Relaxed crystal structures

Nb3ZnH (P42/mmc), relaxed in r2SCAN:
{"group": "P4_2/mmc", "cell": {"a": 5.203, "c": 5.31}, "sites": [["Nb", "4j", 0.2596, 0, 0], ["Nb", "2f", 0.5, 0.5, 0.25], ["Zn", "2c", 0, 0.5, 0], ["H", "2e", 0, 0, 0.25]]}

Ti3MoZn (I4mm), relaxed in r2SCAN:
{"group": "I4mm", "cell": {"a": 3.187, "c": 15.707}, "sites": [["Zn", "2a", 0, 0, 0], ["Mo", "2a", 0, 0, 0.195], ["Ti", "2a", 0, 0, 0.4007], ["Ti", "2a", 0, 0, 0.603], ["Ti", "2a", 0, 0, 0.7896]]}

Ti3TcZn (I4mm), relaxed in r2SCAN:
{"group": "I4mm", "cell": {"a": 3.127, "c": 15.906}, "sites": [["Zn", "2a", 0, 0, 0], ["Tc", "2a", 0, 0, 0.1922], ["Ti", "2a", 0, 0, 0.3982], ["Ti", "2a", 0, 0, 0.6031], ["Ti", "2a", 0, 0, 0.7869]]}

TiNb3Zn (I4mm), relaxed in r2SCAN:
{"group": "I4mm", "cell": {"a": 3.308, "c": 15.539}, "sites": [["Zn", "2a", 0, 0, 0], ["Nb", "2a", 0, 0, 0.1991], ["Nb", "2a", 0, 0, 0.4015], ["Ti", "2a", 0, 0, 0.5923], ["Nb", "2a", 0, 0, 0.7994]]}

TiNb3Zn (P4mm), relaxed in r2SCAN:
{"group": "P4mm", "cell": {"a": 3.302, "c": 15.624}, "sites": [["Zn", "1a", 0, 0, 0], ["Ti", "1b", 0.5, 0.5, 0.0915], ["Zn", "1a", 0, 0, 0.1857], ["Ti", "1b", 0.5, 0.5, 0.2797], ["Nb", "1a", 0, 0, 0.3837], ["Nb", "1b", 0.5, 0.5, 0.4862], ["Nb", "1a", 0, 0, 0.5911], ["Nb", "1b", 0.5, 0.5, 0.6999], ["Nb", "1a", 0, 0, 0.8026], ["Nb", "1b", 0.5, 0.5, 0.9043]]}

HfNb3Zn (P4mm), relaxed in r2SCAN:
{"group": "P4mm", "cell": {"a": 3.325, "c": 16.261}, "sites": [["Zn", "1a", 0, 0, 0], ["Hf", "1b", 0.5, 0.5, 0.0995], ["Zn", "1a", 0, 0, 0.1998], ["Hf", "1b", 0.5, 0.5, 0.3021], ["Nb", "1a", 0, 0, 0.4129], ["Nb", "1b", 0.5, 0.5, 0.5099], ["Nb", "1a", 0, 0, 0.61], ["Nb", "1b", 0.5, 0.5, 0.7143], ["Nb", "1a", 0, 0, 0.8122], ["Nb", "1b", 0.5, 0.5, 0.9086]]}

ZrNb3Zn (P4mm), relaxed in r2SCAN:
{"group": "P4mm", "cell": {"a": 3.333, "c": 16.385}, "sites": [["Zn", "1a", 0, 0, 0], ["Zr", "1b", 0.5, 0.5, 0.1027], ["Zn", "1a", 0, 0, 0.2042], ["Zr", "1b", 0.5, 0.5, 0.3073], ["Nb", "1a", 0, 0, 0.4196], ["Nb", "1b", 0.5, 0.5, 0.515], ["Nb", "1a", 0, 0, 0.6147], ["Nb", "1b", 0.5, 0.5, 0.7177], ["Nb", "1a", 0, 0, 0.8149], ["Nb", "1b", 0.5, 0.5, 0.9104]]}

ZrNb3Zn (P4mm), relaxed in PBEsol:
{"group": "P4mm", "cell": {"a": 3.306, "c": 16.184}, "sites": [["Zn", "1a", 0, 0, 0], ["Zr", "1b", 0.5, 0.5, 0.1023], ["Zn", "1a", 0, 0, 0.2038], ["Zr", "1b", 0.5, 0.5, 0.3065], ["Nb", "1a", 0, 0, 0.4181], ["Nb", "1b", 0.5, 0.5, 0.5138], ["Nb", "1a", 0, 0, 0.614], ["Nb", "1b", 0.5, 0.5, 0.717], ["Nb", "1a", 0, 0, 0.8146], ["Nb", "1b", 0.5, 0.5, 0.9104]]}

V3CuZn (P4/nmm), relaxed in r2SCAN:
{"group": "P4/nmm", "origin": 2, "cell": {"a": 3.022, "c": 14.546}, "sites": [["Cu", "2c", 0.25, 0.25, 0.0471], ["Zn", "2c", 0.25, 0.25, 0.8615], ["V", "2c", 0.25, 0.25, 0.2507], ["V", "2c", 0.25, 0.25, 0.6529], ["V", "2c", 0.25, 0.25, 0.4476]]}

HfNb3Zn (I4mm), relaxed in r2SCAN:
{"group": "I4mm", "cell": {"a": 3.346, "c": 16.089}, "sites": [["Zn", "2a", 0, 0, 0], ["Nb", "2a", 0, 0, 0.215], ["Nb", "2a", 0, 0, 0.4075], ["Hf", "2a", 0, 0, 0.6016], ["Nb", "2a", 0, 0, 0.8103]]}

Ni3ZnN (P63/mmc), relaxed in r2SCAN:
{"group": "P6_3/mmc", "cell": {"a": 5.253, "c": 13.09}, "sites": [["Zn", "2b", 0, 0, 0.25], ["Zn", "4f", "1/3", "2/3", 0.0899], ["N", "2a", 0, 0, 0], ["N", "4f", "1/3", "2/3", 0.8426], ["Ni", "6h", 0.4999, -0.0002, 0.25], ["Ni", "12k", 0.8352, 0.6704, 0.0838]]}
